Relaxed crystal structures

Y2Ir12Si7 (P-6), relaxed in r2SCAN:
{"group": "P-6", "cell": {"a": 9.691, "c": 3.854}, "sites": [["Y", "1c", "1/3", "2/3", 0], ["Y", "1f", "2/3", "1/3", 0.5], ["Ir", "3j", 0.4437, 0.0654, 0], ["Ir", "3j", 0.15, 0.271, 0], ["Ir", "3k", 0.3824, 0.4424, 0.5], ["Ir", "3k", 0.2503, 0.1113, 0.5], ["Si", "1a", 0, 0, 0], ["Si", "3j", 0.4048, 0.2899, 0], ["Si", "3k", 0.1132, 0.4051, 0.5]]}

Ir7Al6Si8 (Im-3m), relaxed in r2SCAN:
{"group": "Im-3m", "cell": {"a": 8.547}, "sites": [["Ir", "12e", 0.3282, 0, 0], ["Ir", "2a", 0, 0, 0], ["Al", "12d", 0.25, 0, 0.5], ["Si", "16f", 0.1725, 0.1725, 0.1725]]}

Ir13Al12Si16 (Pm-3m), relaxed in r2SCAN:
{"group": "Pm-3m", "cell": {"a": 8.509}, "sites": [["Ir", "1a", 0, 0, 0], ["Ir", "6e", 0.3267, 0, 0], ["Ir", "6f", 0.1656, 0.5, 0.5], ["Al", "12h", 0.247, 0.5, 0], ["Si", "8g", 0.1776, 0.1776, 0.1776], ["Si", "8g", 0.3399, 0.3399, 0.3399]]}

Ir13Al12Si16 (Pm-3m), relaxed in PBEsol:
{"group": "Pm-3m", "cell": {"a": 8.491}, "sites": [["Ir", "1a", 0, 0, 0], ["Ir", "6e", 0.3268, 0, 0], ["Ir", "6f", 0.1654, 0.5, 0.5], ["Al", "12h", 0.2472, 0.5, 0], ["Si", "8g", 0.1778, 0.1778, 0.1778], ["Si", "8g", 0.3396, 0.3396, 0.3396]]}

Ir13Ga12Si16 (Pm-3m), relaxed in r2SCAN:
{"group": "Pm-3m", "cell": {"a": 8.531}, "sites": [["Ir", "1a", 0, 0, 0], ["Ir", "6e", 0.325, 0, 0], ["Ir", "6f", 0.1677, 0.5, 0.5], ["Ga", "12h", 0.2471, 0.5, 0], ["Si", "8g", 0.1764, 0.1764, 0.1764], ["Si", "8g", 0.3401, 0.3401, 0.3401]]}

Ir19Al18Si24 (I4/mmm), relaxed in r2SCAN:
{"group": "I4/mmm", "cell": {"a": 8.499, "c": 25.535}, "sites": [["Ir", "2a", 0, 0, 0], ["Ir", "8i", 0.3273, 0, 0], ["Ir", "4e", 0, 0, 0.108], ["Ir", "16n", 0, 0.333, 0.3326], ["Ir", "4e", 0, 0, 0.2211], ["Ir", "4e", 0, 0, 0.4446], ["Al", "8j", 0.2479, 0.5, 0], ["Al", "16n", 0, 0.2489, 0.1657], ["Al", "8g", 0, 0.5, 0.083], ["Al", "4d", 0, 0.5, 0.25], ["Si", "16m", 0.1779, 0.1779, 0.0591], ["Si", "16m", 0.1596, 0.1596, 0.3858], ["Si", "16m", 0.1642, 0.1642, 0.2773]]}

Ir19Al16Si26 (I4/mmm), relaxed in r2SCAN:
{"group": "I4/mmm", "cell": {"a": 8.522, "c": 25.299}, "sites": [["Ir", "2a", 0, 0, 0], ["Ir", "8i", 0.3284, 0, 0], ["Ir", "4e", 0, 0, 0.1078], ["Ir", "16n", 0, 0.3341, 0.3303], ["Ir", "4e", 0, 0, 0.2201], ["Ir", "4e", 0, 0, 0.444], ["Al", "8j", 0.2476, 0.5, 0], ["Al", "16n", 0, 0.2488, 0.1654], ["Al", "8g", 0, 0.5, 0.0844], ["Si", "4d", 0, 0.5, 0.25], ["Si", "16m", 0.1783, 0.1783, 0.0589], ["Si", "16m", 0.1597, 0.1597, 0.3848], ["Si", "16m", 0.164, 0.164, 0.2757]]}

Ir19Al14Si28 (I4/mmm), relaxed in r2SCAN:
{"group": "I4/mmm", "cell": {"a": 8.551, "c": 25.044}, "sites": [["Ir", "2a", 0, 0, 0], ["Ir", "8i", 0.3316, 0, 0], ["Ir", "4e", 0, 0, 0.1088], ["Ir", "16n", 0, 0.3353, 0.3351], ["Ir", "4e", 0, 0, 0.2229], ["Ir", "4e", 0, 0, 0.4449], ["Al", "8j", 0.2478, 0.5, 0], ["Al", "16n", 0, 0.2481, 0.1667], ["Si", "8g", 0, 0.5, 0.0826], ["Al", "4d", 0, 0.5, 0.25], ["Si", "16m", 0.1775, 0.1775, 0.0592], ["Si", "16m", 0.1597, 0.1597, 0.3869], ["Si", "16m", 0.1656, 0.1656, 0.2782]]}

Ir19Al17Si25 (Imm2), relaxed in r2SCAN:
{"group": "Imm2", "cell": {"a": 8.517, "b": 8.51, "c": 25.409}, "sites": [["Ir", "2a", 0, 0, 0], ["Ir", "4c", 0.3276, 0, -0.0006], ["Ir", "4d", 0, 0.3292, 0.0023], ["Ir", "2a", 0, 0, 0.1081], ["Ir", "2a", 0, 0, 0.8916], ["Ir", "2a", 0, 0, 0.221], ["Ir", "2a", 0, 0, 0.778], ["Ir", "2a", 0, 0, 0.4439], ["Ir", "2a", 0, 0, 0.5545], ["Ir", "4c", 0.3337, 0, 0.3327], ["Ir", "4c", 0.3342, 0, 0.6645], ["Ir", "4d", 0, 0.3333, 0.3318], ["Ir", "4d", 0, 0.3332, 0.6672], ["Al", "4c", 0.2516, 0, 0.5005], ["Al", "4d", 0, 0.2527, 0.4991], ["Al", "4c", 0.2493, 0, 0.1658], ["Al", "4c", 0.2489, 0, 0.8336], ["Al", "4d", 0, 0.2481, 0.1651], ["Al", "4d", 0, 0.2486, 0.8339], ["Al", "2b", 0, 0.5, 0.9179], ["Al", "2b", 0, 0.5, 0.5826], ["Al", "2b", 0, 0.5, 0.4162], ["Al", "2b", 0, 0.5, 0.2481], ["Al", "2b", 0, 0.5, 0.75], ["Si", "2b", 0, 0.5, 0.0832], ["Si", "8e", 0.1807, 0.1747, 0.0593], ["Si", "8e", 0.1763, 0.1787, 0.941], ["Si", "8e", 0.1595, 0.1601, 0.3853], ["Si", "8e", 0.1579, 0.1609, 0.6133], ["Si", "8e", 0.1647, 0.1639, 0.277], ["Si", "8e", 0.1656, 0.163, 0.722]]}

Ir19Al17Si25 (I-4m2), relaxed in r2SCAN:
{"group": "I-4m2", "cell": {"a": 8.51, "c": 25.416}, "sites": [["Ir", "2a", 0, 0, 0], ["Ir", "8i", 0.3277, 0, -0.0006], ["Ir", "4e", 0, 0, 0.1079], ["Ir", "4e", 0, 0, 0.2207], ["Ir", "4e", 0, 0, 0.4443], ["Ir", "8i", 0.3334, 0, 0.3329], ["Ir", "8i", 0.3337, 0, 0.67], ["Al", "8i", 0.2523, 0, 0.5003], ["Al", "8i", 0.2491, 0, 0.1651], ["Al", "8i", 0.2485, 0, 0.834], ["Al", "4f", 0, 0.5, 0.0848], ["Al", "4f", 0, 0.5, 0.9175], ["Al", "2d", 0, 0.5, 0.75], ["Si", "2c", 0, 0.5, 0.25], ["Si", "16j", 0.179, 0.1776, 0.059], ["Si", "16j", 0.1585, 0.1611, 0.3853], ["Si", "16j", 0.1661, 0.1622, 0.2765]]}

Ir19Al17Si25 (Cm), relaxed in r2SCAN:
{"group": "Cm", "cell": {"a": 12.062, "b": 12.056, "c": 14.014, "beta": 115.37}, "sites": [["Ir", "2a", 0, 0, 0], ["Ir", "4b", 0.1619, 0.168, -0.0029], ["Ir", "4b", 0.836, 0.1645, 0.0005], ["Ir", "2a", 0.104, 0, 0.2171], ["Ir", "2a", 0.892, 0, 0.7844], ["Ir", "2a", 0.2215, 0, 0.4403], ["Ir", "2a", 0.7813, 0, 0.5599], ["Ir", "2a", 0.4436, 0, 0.8891], ["Ir", "2a", 0.5579, 0, 0.1139], ["Ir", "4b", 0.498, 0.1666, 0.6611], ["Ir", "4b", 0.1634, 0.1665, 0.6606], ["Ir", "4b", 0.8379, 0.1684, 0.3392], ["Ir", "4b", 0.5057, 0.1674, 0.3412], ["Al", "4b", 0.6258, 0.1248, 0.0001], ["Al", "4b", 0.3724, 0.1247, 0.001], ["Al", "4b", 0.2901, 0.1227, 0.3286], ["Al", "4b", 0.0417, 0.1245, 0.3325], ["Al", "4b", 0.9599, 0.1244, 0.6698], ["Al", "4b", 0.7108, 0.1249, 0.669], ["Al", "4b", 0.3347, 0.2477, 0.1684], ["Al", "4b", 0.1665, 0.2512, 0.8306], ["Al", "2a", 0.2404, 0, 0.119], ["Si", "4b", 0.5004, 0.2496, 0.5009], ["Si", "2a", 0.8799, 0, 0.1175], ["Si", "2a", 0.1194, 0, 0.8847], ["Si", "2a", 0.7639, 0, 0.8828], ["Si", "4b", 0.0593, 0.1756, 0.1166], ["Si", "4b", 0.9403, 0.1785, 0.8819], ["Si", "2a", 0.5455, 0, 0.7712], ["Si", "2a", 0.2246, 0, 0.7706], ["Si", "2a", 0.7767, 0, 0.2314], ["Si", "2a", 0.4698, 0, 0.2387], ["Si", "4b", 0.3845, 0.1592, 0.7698], ["Si", "4b", 0.6171, 0.1624, 0.2303], ["Si", "2a", 0.4401, 0, 0.552], ["Si", "2a", 0.112, 0, 0.5512], ["Si", "2a", 0.8893, 0, 0.4478], ["Si", "2a", 0.562, 0, 0.4511], ["Si", "4b", 0.2768, 0.1635, 0.5521], ["Si", "4b", 0.7271, 0.1648, 0.4497]]}

Ir19Al16Si26 (C2), relaxed in r2SCAN:
{"group": "C2", "cell": {"a": 12.051, "b": 12.005, "c": 14.033, "beta": 115.16}, "sites": [["Ir", "2a", 0, 0, 0], ["Ir", "4c", 0.162, 0.1681, 0.9966], ["Ir", "4c", 0.161, 0.8313, 0.996], ["Ir", "4c", 0.1075, 0.0029, 0.2177], ["Ir", "4c", 0.2223, 0.0023, 0.4385], ["Ir", "4c", 0.4408, -0.0004, 0.8875], ["Ir", "4c", 0.4993, 0.1643, 0.6597], ["Ir", "4c", 0.4956, 0.8313, 0.6596], ["Ir", "4c", 0.1634, 0.166, 0.6608], ["Ir", "4c", 0.1653, 0.8281, 0.6604], ["Al", "4c", 0.6266, 0.1231, -0.0016], ["Al", "4c", 0.627, 0.8764, -0.0018], ["Al", "4c", 0.2898, 0.8758, 0.3281], ["Al", "4c", 0.0403, 0.1244, 0.3314], ["Al", "4c", 0.0399, 0.875, 0.3305], ["Al", "4c", 0.3321, 0.2454, 0.1684], ["Al", "4c", 0.3321, 0.7521, 0.1688], ["Al", "4c", 0.2404, -0.0003, 0.1171], ["Si", "4c", 0.2886, 0.1224, 0.3285], ["Si", "2b", 0, 0.2484, 0.5], ["Si", "2b", 0, 0.7485, 0.5], ["Si", "4c", 0.8817, -0.0006, 0.1165], ["Si", "4c", 0.0588, 0.1779, 0.1151], ["Si", "4c", 0.0601, 0.8243, 0.1174], ["Si", "4c", 0.7776, -0.002, 0.2307], ["Si", "4c", 0.467, -0.0022, 0.2349], ["Si", "4c", 0.6162, 0.1618, 0.2305], ["Si", "4c", 0.6153, 0.8373, 0.2294], ["Si", "4c", 0.4404, -0.0023, 0.5501], ["Si", "4c", 0.1115, -0.002, 0.551], ["Si", "4c", 0.2768, 0.165, 0.5526], ["Si", "4c", 0.2751, 0.8354, 0.5489]]}
